Relaxed point defects in Hf3Au4Sn4 (Pmn21)

Each is one defect in a periodic cell, named by the atoms that it adds and removes. Nearby atoms may have rearranged, and its site needn't be the most stable one. Unless it was free, the lattice is the bulk crystal's, which may come from another functional.

One Sn vacancy (Au24Hf18Sn23), relaxed in r2SCAN:
65
Lattice="0 7.8592 -6.9528 9.0536 0 -6.9528 9.0536 0 -27.8112" pbc="T T T"
Au 15.891 6.551 -37.191
Hf 15.817 3.907 -34.75
Au 13.532 5.207 -33.781
Au 15.822 1.296 -33.685
Sn 13.538 2.569 -32.867
Sn 11.341 6.584 -32.935
Hf 9.07 7.827 -31.407
Hf 11.297 3.985 -31.3
Au 11.306 6.574 -30.152
Au 13.579 2.689 -30.115
Sn 11.279 1.324 -29.468
Sn 15.883 1.287 -29.51
Sn 13.622 5.358 -29.548
Sn 9.055 5.258 -29.307
Hf 13.577 0.055 -27.973
Hf 11.354 3.99 -27.707
Hf 13.442 7.796 -27.736
Au 13.716 5.103 -26.758
Au 11.362 1.315 -26.724
Au 8.963 5.203 -26.493
Sn 9.064 2.507 -26.096
Au 11.385 6.426 -26.026
Sn 6.668 6.609 -25.962
Sn 13.599 2.515 -25.815
Hf 9.203 7.732 -24.717
Hf 6.829 3.953 -24.365
Hf 11.3 4.083 -24.426
Au 9.085 2.699 -23.297
Au 6.9 6.534 -23.241
Sn 9.342 5.476 -22.573
Sn 11.263 1.282 -22.403
Hf 6.883 3.927 -20.997
Hf 11.346 3.844 -20.889
Au 6.784 1.313 -19.822
Au 9.096 5.257 -19.813
Au 11.28 1.238 -19.546
Sn 9.015 2.612 -19.12
Sn 6.807 6.572 -19.055
Hf 9.054 7.808 -17.548
Hf 6.757 3.95 -17.37
Hf 11.274 3.947 -17.383
Au 9.031 2.638 -16.339
Au 6.76 6.539 -16.288
Au 4.494 2.758 -16.092
Sn 4.243 5.567 -15.874
Sn 11.267 0.989 -15.795
Sn 6.768 1.252 -15.562
Sn 9.041 5.292 -15.457
Hf 6.739 3.902 -13.99
Au 4.524 5.254 -13.05
Au 6.687 1.301 -12.819
Au 9.072 5.159 -12.706
Sn 9.044 2.47 -12.292
Sn 2.327 6.565 -12.102
Sn 6.771 6.556 -12.135
Sn 4.498 2.654 -12.006
Hf 6.8 3.947 -10.448
Au 9.061 2.652 -9.49
Au 2.236 6.585 -9.351
Au 4.475 2.619 -9.22
Sn 4.528 5.326 -8.754
Sn 6.847 1.295 -8.644
Hf 4.563 0.085 -7.148
Hf 2.274 3.834 -7.055
Au 2.272 1.244 -6.035
